Relaxed structures from a DFT study of an adlayer of NH on Ir(211)

They can include metastable forms and reference structures, such as a clean host or a free molecule. Learned potentials proposed many of the starting structures, and made any amorphous part.

A slab (HIr72N), relaxed in rev-vdW-DF2 with the first 36 atoms held:
74
Lattice="10.5678 0 0 -2.1136 10.3543 0 0 0 25" pbc="T T F"
Ir 9.511 0.863 6
Ir 7.397 2.589 6
Ir 5.284 4.314 6
Ir 3.17 6.04 6
Ir 1.057 7.766 6
Ir -1.057 9.492 6
Ir 3.523 0 6.788
Ir 1.409 1.726 6.788
Ir -0.705 3.451 6.788
Ir 7.75 5.177 6.788
Ir 5.636 6.903 6.788
Ir 3.523 8.629 6.788
Ir 5.988 0.863 7.575
Ir 3.875 2.589 7.575
Ir 1.761 4.314 7.575
Ir -0.352 6.04 7.575
Ir 8.102 7.766 7.575
Ir 5.988 9.492 7.575
Ir 0 0 8.363
Ir 8.454 1.726 8.363
Ir 6.341 3.451 8.363
Ir 4.227 5.177 8.363
Ir 2.114 6.903 8.363
Ir 0 8.629 8.363
Ir 2.466 0.863 9.151
Ir 0.352 2.589 9.151
Ir 8.806 4.314 9.151
Ir 6.693 6.04 9.151
Ir 4.579 7.766 9.151
Ir 2.466 9.492 9.151
Ir 7.045 0 9.938
Ir 4.932 1.726 9.938
Ir 2.818 3.451 9.938
Ir 0.705 5.177 9.938
Ir -1.409 6.903 9.938
Ir 7.045 8.629 9.938
Ir 9.496 0.844 10.72
Ir 7.381 2.57 10.717
Ir 5.273 4.291 10.714
Ir 3.156 6.022 10.722
Ir 1.036 7.751 10.714
Ir -1.072 9.471 10.717
Ir 1.391 1.702 11.457
Ir 9.844 3.429 11.457
Ir 7.734 5.152 11.457
Ir 5.615 6.872 11.463
Ir 3.497 8.602 11.463
Ir 1.387 10.334 11.457
Ir 1.765 4.319 12.247
Ir 5.991 0.875 12.258
Ir 3.868 2.606 12.268
Ir -0.334 6.037 12.268
Ir 8.113 7.771 12.258
Ir 5.994 9.498 12.26
Ir 6.346 3.455 13.139
Ir 4.233 5.17 13.126
Ir 2.105 6.907 13.126
Ir 0.003 8.635 13.139
Ir 8.451 1.733 13.151
Ir -2.106 10.352 13.151
Ir 2.459 0.869 13.778
Ir 0.312 2.539 13.756
Ir 8.814 4.309 13.778
Ir 6.684 6.035 13.781
Ir 4.577 7.762 13.784
Ir 2.462 9.482 13.781
Ir 4.87 1.659 14.5
Ir 9.105 6.829 14.5
Ir 6.997 8.554 14.501
Ir 4.868 10.292 14.501
Ir 2.81 3.384 14.606
Ir 0.64 5.155 14.606
N 1.861 4.436 15.891
H 1.921 4.51 16.913

A slab (HIr72N), relaxed in rev-vdW-DF2 with the first 36 atoms held:
74
Lattice="10.5678 0 0 -2.1136 10.3543 0 0 0 25" pbc="T T F"
Ir 9.511 0.863 6
Ir 7.397 2.589 6
Ir 5.284 4.314 6
Ir 3.17 6.04 6
Ir 1.057 7.766 6
Ir -1.057 9.492 6
Ir 3.523 0 6.788
Ir 1.409 1.726 6.788
Ir -0.705 3.451 6.788
Ir 7.75 5.177 6.788
Ir 5.636 6.903 6.788
Ir 3.523 8.629 6.788
Ir 5.988 0.863 7.575
Ir 3.875 2.589 7.575
Ir 1.761 4.314 7.575
Ir -0.352 6.04 7.575
Ir 8.102 7.766 7.575
Ir 5.988 9.492 7.575
Ir 0 0 8.363
Ir 8.454 1.726 8.363
Ir 6.341 3.451 8.363
Ir 4.227 5.177 8.363
Ir 2.114 6.903 8.363
Ir 0 8.629 8.363
Ir 2.466 0.863 9.151
Ir 0.352 2.589 9.151
Ir 8.806 4.314 9.151
Ir 6.693 6.04 9.151
Ir 4.579 7.766 9.151
Ir 2.466 9.492 9.151
Ir 7.045 0 9.938
Ir 4.932 1.726 9.938
Ir 2.818 3.451 9.938
Ir 0.705 5.177 9.938
Ir -1.409 6.903 9.938
Ir 7.045 8.629 9.938
Ir 9.494 0.844 10.72
Ir 7.382 2.572 10.717
Ir 5.276 4.304 10.717
Ir 3.157 6.021 10.717
Ir 1.042 7.746 10.72
Ir -1.072 9.473 10.717
Ir 9.845 3.427 11.446
Ir 3.502 8.605 11.446
Ir 1.397 1.694 11.474
Ir 7.729 5.152 11.458
Ir 5.616 6.878 11.458
Ir 1.38 10.337 11.474
Ir 3.889 2.606 12.231
Ir 5.977 0.873 12.257
Ir 1.773 4.305 12.257
Ir -0.347 6.048 12.257
Ir 8.104 7.769 12.257
Ir 5.995 9.498 12.257
Ir 8.448 1.725 13.137
Ir 2.114 6.897 13.137
Ir 0.003 0.003 13.154
Ir 6.335 3.444 13.156
Ir 4.221 5.17 13.156
Ir 0.002 8.632 13.154
Ir 0.292 2.59 13.764
Ir 8.798 4.307 13.78
Ir 6.684 6.03 13.781
Ir 4.574 7.756 13.78
Ir 2.479 9.433 13.764
Ir 2.42 0.808 13.854
Ir 0.652 5.108 14.497
Ir 9.103 6.832 14.5
Ir 6.987 8.56 14.5
Ir 4.874 10.289 14.497
Ir 4.941 1.648 14.553
Ir 2.74 3.445 14.553
N 3.195 1.756 15.522
H 2.974 1.487 16.488

A slab (H4Ir72N4), relaxed in rev-vdW-DF2 with the first 36 atoms held:
80
Lattice="10.5678 0 0 -2.1136 10.3543 0 0 0 25" pbc="T T F"
Ir 9.511 0.863 6
Ir 7.397 2.589 6
Ir 5.284 4.314 6
Ir 3.17 6.04 6
Ir 1.057 7.766 6
Ir -1.057 9.492 6
Ir 3.523 0 6.788
Ir 1.409 1.726 6.788
Ir -0.705 3.451 6.788
Ir 7.75 5.177 6.788
Ir 5.636 6.903 6.788
Ir 3.523 8.629 6.788
Ir 5.988 0.863 7.575
Ir 3.875 2.589 7.575
Ir 1.761 4.314 7.575
Ir -0.352 6.04 7.575
Ir 8.102 7.766 7.575
Ir 5.988 9.492 7.575
Ir 0 0 8.363
Ir 8.454 1.726 8.363
Ir 6.341 3.451 8.363
Ir 4.227 5.177 8.363
Ir 2.114 6.903 8.363
Ir 0 8.629 8.363
Ir 2.466 0.863 9.151
Ir 0.352 2.589 9.151
Ir 8.806 4.314 9.151
Ir 6.693 6.04 9.151
Ir 4.579 7.766 9.151
Ir 2.466 9.492 9.151
Ir 7.045 0 9.938
Ir 4.932 1.726 9.938
Ir 2.818 3.451 9.938
Ir 0.705 5.177 9.938
Ir -1.409 6.903 9.938
Ir 7.045 8.629 9.938
Ir 9.501 0.849 10.712
Ir 7.384 2.571 10.699
Ir 5.266 4.302 10.725
Ir 3.161 6.016 10.714
Ir 1.042 7.748 10.709
Ir -1.067 9.479 10.703
Ir 5.632 6.895 11.447
Ir 1.39 1.703 11.467
Ir 9.846 3.43 11.472
Ir 7.722 5.165 11.487
Ir 3.504 8.598 11.48
Ir 1.395 10.333 11.474
Ir 6.003 0.866 12.28
Ir 3.881 2.599 12.261
Ir 1.77 4.321 12.276
Ir -0.343 6.047 12.251
Ir 8.101 7.775 12.286
Ir 5.983 9.485 12.25
Ir 0.006 0.004 13.106
Ir 8.465 1.732 13.111
Ir 6.368 3.413 13.101
Ir 2.08 6.92 13.096
Ir -0.005 8.634 13.115
Ir 4.2 5.141 13.195
Ir 2.429 0.81 13.771
Ir 0.364 2.608 13.784
Ir 8.78 4.273 13.774
Ir 4.542 7.761 13.83
Ir 2.491 9.513 13.789
Ir 6.738 6.052 13.856
Ir 7.002 0.025 14.606
Ir 4.925 1.656 14.621
Ir 2.716 3.399 14.63
Ir 0.715 5.111 14.62
Ir 9.114 6.893 14.615
Ir 7.13 8.653 14.614
N 4.975 6.064 14.827
H 4.757 5.794 15.792
N 6.265 9.851 15.841
N 3.944 2.666 15.918
N -0.192 6.227 15.884
H 8.806 0.059 16.587
H 3.826 2.504 16.925
H -0.091 6.354 16.896

A slab (H4Ir72N4), relaxed in rev-vdW-DF2 with the first 36 atoms held:
80
Lattice="10.5678 0 0 -2.1136 10.3543 0 0 0 25" pbc="T T F"
Ir 9.511 0.863 6
Ir 7.397 2.589 6
Ir 5.284 4.314 6
Ir 3.17 6.04 6
Ir 1.057 7.766 6
Ir -1.057 9.492 6
Ir 3.523 0 6.788
Ir 1.409 1.726 6.788
Ir -0.705 3.451 6.788
Ir 7.75 5.177 6.788
Ir 5.636 6.903 6.788
Ir 3.523 8.629 6.788
Ir 5.988 0.863 7.575
Ir 3.875 2.589 7.575
Ir 1.761 4.314 7.575
Ir -0.352 6.04 7.575
Ir 8.102 7.766 7.575
Ir 5.988 9.492 7.575
Ir 0 0 8.363
Ir 8.454 1.726 8.363
Ir 6.341 3.451 8.363
Ir 4.227 5.177 8.363
Ir 2.114 6.903 8.363
Ir 0 8.629 8.363
Ir 2.466 0.863 9.151
Ir 0.352 2.589 9.151
Ir 8.806 4.314 9.151
Ir 6.693 6.04 9.151
Ir 4.579 7.766 9.151
Ir 2.466 9.492 9.151
Ir 7.045 0 9.938
Ir 4.932 1.726 9.938
Ir 2.818 3.451 9.938
Ir 0.705 5.177 9.938
Ir -1.409 6.903 9.938
Ir 7.045 8.629 9.938
Ir 9.501 0.851 10.703
Ir 7.383 2.57 10.709
Ir 5.26 4.304 10.714
Ir 3.166 6.026 10.722
Ir 1.048 7.747 10.703
Ir -1.068 9.479 10.715
Ir 5.631 6.902 11.444
Ir 1.38 1.709 11.484
Ir 9.853 3.424 11.487
Ir 7.723 5.154 11.47
Ir 3.524 8.605 11.477
Ir 1.395 10.332 11.461
Ir 1.781 4.333 12.242
Ir 5.996 0.873 12.255
Ir 3.871 2.592 12.273
Ir -0.357 6.043 12.274
Ir 8.095 7.764 12.253
Ir 5.994 9.492 12.284
Ir -0.003 0.01 13.107
Ir 8.464 1.722 13.114
Ir 6.354 3.42 13.096
Ir 2.076 6.911 13.13
Ir 0.004 8.631 13.117
Ir 4.187 5.143 13.223
Ir 2.501 0.818 13.77
Ir 8.759 4.347 13.778
Ir 6.69 6.004 13.822
Ir 2.432 9.453 13.767
Ir 0.294 2.54 13.862
Ir 4.577 7.814 13.854
Ir 4.87 1.736 14.62
Ir 2.791 3.338 14.58
Ir 0.638 5.168 14.557
Ir -1.378 6.877 14.608
Ir 7.047 8.715 14.617
Ir 4.932 10.312 14.62
N 4.953 6.097 14.835
N 1.044 3.479 15.543
H 4.744 5.837 15.805
N 6.12 1.039 15.894
N 8.357 8.068 15.863
H 0.814 3.221 16.508
H 8.77 8.53 16.682
H 6.165 1.09 16.918

A slab (H4Ir72N4), relaxed in rev-vdW-DF2 with the first 36 atoms held:
80
Lattice="10.5678 0 0 -2.1136 10.3543 0 0 0 25" pbc="T T F"
Ir 9.511 0.863 6
Ir 7.397 2.589 6
Ir 5.284 4.314 6
Ir 3.17 6.04 6
Ir 1.057 7.766 6
Ir -1.057 9.492 6
Ir 3.523 0 6.788
Ir 1.409 1.726 6.788
Ir -0.705 3.451 6.788
Ir 7.75 5.177 6.788
Ir 5.636 6.903 6.788
Ir 3.523 8.629 6.788
Ir 5.988 0.863 7.575
Ir 3.875 2.589 7.575
Ir 1.761 4.314 7.575
Ir -0.352 6.04 7.575
Ir 8.102 7.766 7.575
Ir 5.988 9.492 7.575
Ir 0 0 8.363
Ir 8.454 1.726 8.363
Ir 6.341 3.451 8.363
Ir 4.227 5.177 8.363
Ir 2.114 6.903 8.363
Ir 0 8.629 8.363
Ir 2.466 0.863 9.151
Ir 0.352 2.589 9.151
Ir 8.806 4.314 9.151
Ir 6.693 6.04 9.151
Ir 4.579 7.766 9.151
Ir 2.466 9.492 9.151
Ir 7.045 0 9.938
Ir 4.932 1.726 9.938
Ir 2.818 3.451 9.938
Ir 0.705 5.177 9.938
Ir -1.409 6.903 9.938
Ir 7.045 8.629 9.938
Ir 9.494 0.845 10.707
Ir 7.381 2.573 10.717
Ir 5.267 4.305 10.712
Ir 3.16 6.028 10.714
Ir 1.047 7.745 10.711
Ir -1.073 9.473 10.716
Ir 1.391 1.701 11.505
Ir 9.85 3.422 11.479
Ir 7.737 5.166 11.457
Ir 5.623 6.89 11.465
Ir 3.511 8.617 11.452
Ir 1.385 10.34 11.48
Ir 1.781 4.327 12.245
Ir 5.995 0.875 12.27
Ir 3.885 2.6 12.258
Ir -0.355 6.043 12.265
Ir 8.102 7.778 12.257
Ir 5.994 9.498 12.27
Ir -0.002 0.01 13.121
Ir 8.453 1.725 13.112
Ir 6.335 3.453 13.13
Ir 2.126 6.893 13.137
Ir 0.01 8.627 13.121
Ir 4.213 5.173 13.154
Ir 2.457 0.794 13.847
Ir 0.274 2.555 13.848
Ir 8.764 4.355 13.771
Ir 6.653 5.998 13.769
Ir 4.606 7.795 13.78
Ir 2.455 9.412 13.757
Ir 0.642 5.216 14.543
Ir 4.962 1.708 14.627
Ir 2.799 3.433 14.601
Ir -1.396 6.857 14.611
Ir 6.983 8.623 14.618
Ir 4.953 10.281 14.618
N 3.181 1.687 15.547
N 0.987 3.531 15.516
N 8.205 7.895 15.9
N 6.133 0.887 15.965
H 2.941 1.437 16.514
H 0.759 3.268 16.481
H 5.898 0.603 16.924
H 8.15 7.821 16.921

A slab (H4Ir72N4), relaxed in rev-vdW-DF2 with the first 36 atoms held:
80
Lattice="10.5678 0 0 -2.1136 10.3543 0 0 0 25" pbc="T T F"
Ir 9.511 0.863 6
Ir 7.397 2.589 6
Ir 5.284 4.314 6
Ir 3.17 6.04 6
Ir 1.057 7.766 6
Ir -1.057 9.492 6
Ir 3.523 0 6.788
Ir 1.409 1.726 6.788
Ir -0.705 3.451 6.788
Ir 7.75 5.177 6.788
Ir 5.636 6.903 6.788
Ir 3.523 8.629 6.788
Ir 5.988 0.863 7.575
Ir 3.875 2.589 7.575
Ir 1.761 4.314 7.575
Ir -0.352 6.04 7.575
Ir 8.102 7.766 7.575
Ir 5.988 9.492 7.575
Ir 0 0 8.363
Ir 8.454 1.726 8.363
Ir 6.341 3.451 8.363
Ir 4.227 5.177 8.363
Ir 2.114 6.903 8.363
Ir 0 8.629 8.363
Ir 2.466 0.863 9.151
Ir 0.352 2.589 9.151
Ir 8.806 4.314 9.151
Ir 6.693 6.04 9.151
Ir 4.579 7.766 9.151
Ir 2.466 9.492 9.151
Ir 7.045 0 9.938
Ir 4.932 1.726 9.938
Ir 2.818 3.451 9.938
Ir 0.705 5.177 9.938
Ir -1.409 6.903 9.938
Ir 7.045 8.629 9.938
Ir 9.495 0.843 10.718
Ir 7.382 2.568 10.709
Ir 5.268 4.298 10.718
Ir 3.159 6.027 10.708
Ir 1.044 7.747 10.718
Ir -1.073 9.472 10.709
Ir 1.38 1.712 11.491
Ir 9.856 3.42 11.491
Ir 7.734 5.156 11.459
Ir 5.623 6.888 11.47
Ir 3.511 8.612 11.47
Ir 1.391 10.335 11.459
Ir 5.994 0.873 12.271
Ir 3.875 2.602 12.267
Ir 1.773 4.329 12.26
Ir -0.339 6.043 12.267
Ir 8.11 7.774 12.271
Ir 5.993 9.497 12.258
Ir 0.009 0.005 13.124
Ir 8.458 1.736 13.124
Ir 6.336 3.454 13.112
Ir 4.225 5.176 13.129
Ir 2.112 6.901 13.129
Ir 0.003 8.624 13.113
Ir 2.458 0.782 13.762
Ir 0.346 2.58 13.848
Ir 8.729 4.291 13.762
Ir 6.718 6.077 13.784
Ir 4.543 7.721 13.773
Ir 2.497 9.523 13.784
Ir 4.947 1.66 14.612
Ir 2.819 3.423 14.634
Ir 0.676 5.173 14.635
Ir 9.091 6.905 14.612
Ir 7.055 8.569 14.617
Ir 4.872 10.352 14.617
N 1.038 3.429 15.588
N 6.104 9.633 15.893
N 4.027 2.637 15.956
N -0.337 6.198 15.956
H 0.82 3.162 16.555
H 3.843 2.4 16.938
H -0.533 5.967 16.937
H 6.075 9.597 16.917

A slab (H6Ir72N6), relaxed in rev-vdW-DF2 with the first 36 atoms held:
84
Lattice="10.5678 0 0 -2.1136 10.3543 0 0 0 25" pbc="T T F"
Ir 9.511 0.863 6
Ir 7.397 2.589 6
Ir 5.284 4.314 6
Ir 3.17 6.04 6
Ir 1.057 7.766 6
Ir -1.057 9.492 6
Ir 3.523 0 6.788
Ir 1.409 1.726 6.788
Ir -0.705 3.451 6.788
Ir 7.75 5.177 6.788
Ir 5.636 6.903 6.788
Ir 3.523 8.629 6.788
Ir 5.988 0.863 7.575
Ir 3.875 2.589 7.575
Ir 1.761 4.314 7.575
Ir -0.352 6.04 7.575
Ir 8.102 7.766 7.575
Ir 5.988 9.492 7.575
Ir 0 0 8.363
Ir 8.454 1.726 8.363
Ir 6.341 3.451 8.363
Ir 4.227 5.177 8.363
Ir 2.114 6.903 8.363
Ir 0 8.629 8.363
Ir 2.466 0.863 9.151
Ir 0.352 2.589 9.151
Ir 8.806 4.314 9.151
Ir 6.693 6.04 9.151
Ir 4.579 7.766 9.151
Ir 2.466 9.492 9.151
Ir 7.045 0 9.938
Ir 4.932 1.726 9.938
Ir 2.818 3.451 9.938
Ir 0.705 5.177 9.938
Ir -1.409 6.903 9.938
Ir 7.045 8.629 9.938
Ir 9.506 0.852 10.713
Ir 7.384 2.586 10.702
Ir 5.279 4.303 10.713
Ir 3.157 6.038 10.702
Ir 1.052 7.755 10.713
Ir -1.07 9.489 10.702
Ir 1.405 1.718 11.455
Ir 9.847 3.419 11.497
Ir 7.746 5.17 11.455
Ir 5.619 6.87 11.497
Ir 3.519 8.621 11.455
Ir 1.392 10.321 11.497
Ir 5.989 0.867 12.272
Ir 3.88 2.588 12.255
Ir 1.762 4.318 12.272
Ir -0.348 6.039 12.255
Ir 8.103 7.769 12.272
Ir 5.993 9.49 12.255
Ir 8.429 1.71 13.066
Ir 4.202 5.162 13.066
Ir -0.025 8.613 13.066
Ir 6.305 3.424 13.185
Ir 2.078 6.876 13.185
Ir 8.419 10.327 13.185
Ir 2.452 0.82 13.847
Ir 8.793 4.271 13.847
Ir 4.566 7.723 13.847
Ir 0.354 2.645 13.864
Ir 6.694 6.097 13.864
Ir 2.467 9.548 13.864
Ir 7.041 0.078 14.631
Ir 4.921 1.655 14.643
Ir 2.814 3.53 14.632
Ir 0.694 5.106 14.643
Ir -1.413 6.981 14.631
Ir 7.035 8.558 14.642
N 0.698 0.912 14.827
N 7.039 4.364 14.826
N 2.812 7.815 14.826
H 0.457 0.626 15.781
H 6.797 4.078 15.781
H 2.57 7.529 15.78
N 4.037 2.797 15.911
N -0.191 6.248 15.911
N 6.151 9.7 15.91
H 4.003 2.766 16.935
H -0.224 6.216 16.935
H 6.117 9.669 16.935

A slab (H6Ir72N6), relaxed in rev-vdW-DF2 with the first 36 atoms held:
84
Lattice="10.5678 0 0 -2.1136 10.3543 0 0 0 25" pbc="T T F"
Ir 9.511 0.863 6
Ir 7.397 2.589 6
Ir 5.284 4.314 6
Ir 3.17 6.04 6
Ir 1.057 7.766 6
Ir -1.057 9.492 6
Ir 3.523 0 6.788
Ir 1.409 1.726 6.788
Ir -0.705 3.451 6.788
Ir 7.75 5.177 6.788
Ir 5.636 6.903 6.788
Ir 3.523 8.629 6.788
Ir 5.988 0.863 7.575
Ir 3.875 2.589 7.575
Ir 1.761 4.314 7.575
Ir -0.352 6.04 7.575
Ir 8.102 7.766 7.575
Ir 5.988 9.492 7.575
Ir 0 0 8.363
Ir 8.454 1.726 8.363
Ir 6.341 3.451 8.363
Ir 4.227 5.177 8.363
Ir 2.114 6.903 8.363
Ir 0 8.629 8.363
Ir 2.466 0.863 9.151
Ir 0.352 2.589 9.151
Ir 8.806 4.314 9.151
Ir 6.693 6.04 9.151
Ir 4.579 7.766 9.151
Ir 2.466 9.492 9.151
Ir 7.045 0 9.938
Ir 4.932 1.726 9.938
Ir 2.818 3.451 9.938
Ir 0.705 5.177 9.938
Ir -1.409 6.903 9.938
Ir 7.045 8.629 9.938
Ir 9.495 0.849 10.713
Ir 7.396 2.565 10.719
Ir 5.269 4.299 10.694
Ir 3.154 6.026 10.714
Ir 1.055 7.742 10.719
Ir -1.071 9.476 10.694
Ir 9.857 3.442 11.446
Ir 3.516 8.619 11.446
Ir 1.387 1.715 11.491
Ir 7.741 5.152 11.486
Ir 5.614 6.892 11.491
Ir 1.4 10.329 11.486
Ir 5.97 0.87 12.289
Ir 3.889 2.589 12.273
Ir 1.772 4.335 12.3
Ir -0.37 6.047 12.289
Ir 8.116 7.766 12.273
Ir 5.999 9.512 12.3
Ir 6.315 3.474 13.092
Ir 4.244 5.162 13.084
Ir -0.025 8.651 13.092
Ir -2.096 10.339 13.084
Ir 8.439 1.684 13.168
Ir 2.099 6.861 13.168
Ir 2.467 0.836 13.777
Ir 8.775 4.319 13.816
Ir 6.694 6.013 13.777
Ir 2.434 9.496 13.816
Ir 0.415 2.588 13.86
Ir 4.642 7.766 13.86
Ir 2.767 3.464 14.608
Ir 0.74 5.124 14.625
Ir 6.994 8.642 14.608
Ir 4.967 10.301 14.625
Ir 4.943 1.739 14.697
Ir -1.397 6.916 14.697
N 9.196 2.616 14.803
N 2.856 7.793 14.803
H 8.976 2.324 15.76
H 2.635 7.501 15.76
N 6.279 1.04 15.948
N 4.046 2.998 15.912
N -0.063 6.217 15.948
N 8.274 8.177 15.91
H 4.373 3.407 16.793
H 8.605 8.59 16.789
H 6.458 1.287 16.927
H 0.115 6.46 16.928

A slab (H6Ir72N6), relaxed in rev-vdW-DF2 with the first 36 atoms held:
84
Lattice="10.5678 0 0 -2.1136 10.3543 0 0 0 25" pbc="T T F"
Ir 9.511 0.863 6
Ir 7.397 2.589 6
Ir 5.284 4.314 6
Ir 3.17 6.04 6
Ir 1.057 7.766 6
Ir -1.057 9.492 6
Ir 3.523 0 6.788
Ir 1.409 1.726 6.788
Ir -0.705 3.451 6.788
Ir 7.75 5.177 6.788
Ir 5.636 6.903 6.788
Ir 3.523 8.629 6.788
Ir 5.988 0.863 7.575
Ir 3.875 2.589 7.575
Ir 1.761 4.314 7.575
Ir -0.352 6.04 7.575
Ir 8.102 7.766 7.575
Ir 5.988 9.492 7.575
Ir 0 0 8.363
Ir 8.454 1.726 8.363
Ir 6.341 3.451 8.363
Ir 4.227 5.177 8.363
Ir 2.114 6.903 8.363
Ir 0 8.629 8.363
Ir 2.466 0.863 9.151
Ir 0.352 2.589 9.151
Ir 8.806 4.314 9.151
Ir 6.693 6.04 9.151
Ir 4.579 7.766 9.151
Ir 2.466 9.492 9.151
Ir 7.045 0 9.938
Ir 4.932 1.726 9.938
Ir 2.818 3.451 9.938
Ir 0.705 5.177 9.938
Ir -1.409 6.903 9.938
Ir 7.045 8.629 9.938
Ir 9.502 0.847 10.716
Ir 7.384 2.583 10.708
Ir 5.279 4.302 10.723
Ir 3.16 6.032 10.694
Ir 1.046 7.757 10.702
Ir -1.073 9.485 10.714
Ir 1.406 1.718 11.439
Ir 9.854 3.429 11.496
Ir 7.749 5.175 11.451
Ir 5.625 6.876 11.474
Ir 3.495 8.617 11.496
Ir 1.393 10.319 11.504
Ir 5.999 0.882 12.26
Ir 3.884 2.576 12.28
Ir 1.758 4.314 12.284
Ir -0.356 6.034 12.251
Ir 8.115 7.774 12.279
Ir 5.988 9.506 12.272
Ir 8.429 1.704 13.088
Ir 4.18 5.185 13.089
Ir 2.12 6.912 13.111
Ir 0.017 8.604 13.088
Ir 6.297 3.41 13.195
Ir 8.41 10.324 13.194
Ir 2.402 0.838 13.8
Ir 8.805 4.289 13.838
Ir 4.555 7.686 13.766
Ir 2.461 9.476 13.85
Ir 0.352 2.654 13.857
Ir 6.692 6.081 13.86
Ir 2.814 3.543 14.627
Ir 0.744 5.162 14.616
Ir -1.413 6.999 14.623
Ir 7.031 8.525 14.637
Ir 4.909 10.328 14.647
Ir 4.874 1.676 14.661
N 0.671 0.919 14.837
N 7.051 4.355 14.817
N 3.133 10.29 15.616
H 0.423 0.637 15.791
H 6.81 4.095 15.78
N -0.039 6.416 15.839
N 3.922 2.785 15.974
N 6.146 9.574 15.96
H 0.423 6.953 16.582
H 2.927 10.01 16.583
H 3.688 2.542 16.945
H 5.953 9.339 16.941

A slab (H6Ir72N6), relaxed in rev-vdW-DF2 with the first 36 atoms held:
84
Lattice="10.5678 0 0 -2.1136 10.3543 0 0 0 25" pbc="T T F"
Ir 9.511 0.863 6
Ir 7.397 2.589 6
Ir 5.284 4.314 6
Ir 3.17 6.04 6
Ir 1.057 7.766 6
Ir -1.057 9.492 6
Ir 3.523 0 6.788
Ir 1.409 1.726 6.788
Ir -0.705 3.451 6.788
Ir 7.75 5.177 6.788
Ir 5.636 6.903 6.788
Ir 3.523 8.629 6.788
Ir 5.988 0.863 7.575
Ir 3.875 2.589 7.575
Ir 1.761 4.314 7.575
Ir -0.352 6.04 7.575
Ir 8.102 7.766 7.575
Ir 5.988 9.492 7.575
Ir 0 0 8.363
Ir 8.454 1.726 8.363
Ir 6.341 3.451 8.363
Ir 4.227 5.177 8.363
Ir 2.114 6.903 8.363
Ir 0 8.629 8.363
Ir 2.466 0.863 9.151
Ir 0.352 2.589 9.151
Ir 8.806 4.314 9.151
Ir 6.693 6.04 9.151
Ir 4.579 7.766 9.151
Ir 2.466 9.492 9.151
Ir 7.045 0 9.938
Ir 4.932 1.726 9.938
Ir 2.818 3.451 9.938
Ir 0.705 5.177 9.938
Ir -1.409 6.903 9.938
Ir 7.045 8.629 9.938
Ir 9.499 0.848 10.7
Ir 7.386 2.576 10.72
Ir 5.274 4.296 10.71
Ir 3.152 6.024 10.708
Ir 1.055 7.746 10.721
Ir -1.069 9.485 10.7
Ir 7.748 5.173 11.45
Ir 3.515 8.625 11.449
Ir 1.4 1.711 11.48
Ir 9.84 3.433 11.479
Ir 5.615 6.88 11.505
Ir 1.396 10.333 11.478
Ir 5.975 0.869 12.284
Ir 3.894 2.589 12.29
Ir 1.771 4.334 12.28
Ir -0.36 6.047 12.287
Ir 8.109 7.758 12.27
Ir 6.005 9.504 12.289
Ir 0.003 0.023 13.102
Ir 8.491 1.693 13.088
Ir 4.207 5.168 13.068
Ir -0.029 8.655 13.088
Ir 6.312 3.417 13.203
Ir 2.106 6.865 13.18
Ir 2.444 0.83 13.775
Ir 0.38 2.626 13.786
Ir 8.792 4.275 13.827
Ir 6.69 6.036 13.837
Ir 2.434 9.493 13.817
Ir 4.647 7.794 13.866
Ir 7.139 0.006 14.618
Ir 2.734 3.455 14.627
Ir 0.692 5.081 14.626
Ir 7.019 8.653 14.594
Ir 4.889 1.672 14.712
Ir -1.327 7.005 14.699
N 7.06 4.34 14.846
N 2.862 7.8 14.815
H 6.823 4.06 15.803
H 2.629 7.526 15.775
N 8.282 8.227 15.932
N 6.257 0.987 15.961
N 3.913 2.838 15.963
N -0.046 6.217 15.954
H 8.691 8.781 16.693
H 6.459 1.244 16.933
H 3.907 2.846 16.988
H -0.012 6.265 16.977

A slab (H8Ir72N8), relaxed in rev-vdW-DF2 with the first 36 atoms held:
88
Lattice="10.5678 0 0 -2.1136 10.3543 0 0 0 25" pbc="T T F"
Ir 9.511 0.863 6
Ir 7.397 2.589 6
Ir 5.284 4.314 6
Ir 3.17 6.04 6
Ir 1.057 7.766 6
Ir -1.057 9.492 6
Ir 3.523 0 6.788
Ir 1.409 1.726 6.788
Ir -0.705 3.451 6.788
Ir 7.75 5.177 6.788
Ir 5.636 6.903 6.788
Ir 3.523 8.629 6.788
Ir 5.988 0.863 7.575
Ir 3.875 2.589 7.575
Ir 1.761 4.314 7.575
Ir -0.352 6.04 7.575
Ir 8.102 7.766 7.575
Ir 5.988 9.492 7.575
Ir 0 0 8.363
Ir 8.454 1.726 8.363
Ir 6.341 3.451 8.363
Ir 4.227 5.177 8.363
Ir 2.114 6.903 8.363
Ir 0 8.629 8.363
Ir 2.466 0.863 9.151
Ir 0.352 2.589 9.151
Ir 8.806 4.314 9.151
Ir 6.693 6.04 9.151
Ir 4.579 7.766 9.151
Ir 2.466 9.492 9.151
Ir 7.045 0 9.938
Ir 4.932 1.726 9.938
Ir 2.818 3.451 9.938
Ir 0.705 5.177 9.938
Ir -1.409 6.903 9.938
Ir 7.045 8.629 9.938
Ir 9.504 0.854 10.719
Ir 7.398 2.573 10.705
Ir 5.268 4.312 10.704
Ir 3.163 6.031 10.719
Ir 1.058 7.75 10.705
Ir -1.072 9.489 10.705
Ir 1.397 1.722 11.459
Ir 9.862 3.439 11.46
Ir 7.736 5.161 11.494
Ir 5.624 6.899 11.46
Ir 3.521 8.617 11.46
Ir 1.396 10.338 11.494
Ir 5.974 0.867 12.283
Ir 3.882 2.575 12.283
Ir 1.762 4.315 12.312
Ir -0.367 6.044 12.284
Ir 8.109 7.752 12.283
Ir 5.989 9.493 12.312
Ir 6.331 3.439 13.055
Ir -0.01 8.617 13.055
Ir 8.408 1.689 13.158
Ir 4.2 5.125 13.157
Ir 2.067 6.865 13.157
Ir 8.427 10.302 13.157
Ir 2.501 0.846 13.814
Ir 8.783 4.346 13.814
Ir 6.729 6.023 13.813
Ir 2.442 9.523 13.814
Ir 0.371 2.611 13.973
Ir 4.597 7.788 13.974
Ir 2.765 3.479 14.643
Ir 0.742 5.13 14.643
Ir 6.992 8.657 14.643
Ir 4.97 10.308 14.644
Ir 4.957 1.758 14.71
Ir -1.383 6.935 14.71
N 0.778 0.799 14.808
N 9.082 2.648 14.808
N 5.006 5.976 14.808
N 2.74 7.825 14.809
H 0.534 0.491 15.755
H 8.831 2.346 15.756
H 4.762 5.669 15.756
H 2.49 7.522 15.756
N 6.314 1.088 15.952
N 4.03 2.951 15.953
N -0.027 6.266 15.952
N 8.256 8.128 15.953
H 6.48 1.321 16.937
H 4.227 3.163 16.937
H 0.139 6.498 16.937
H 8.453 8.34 16.937
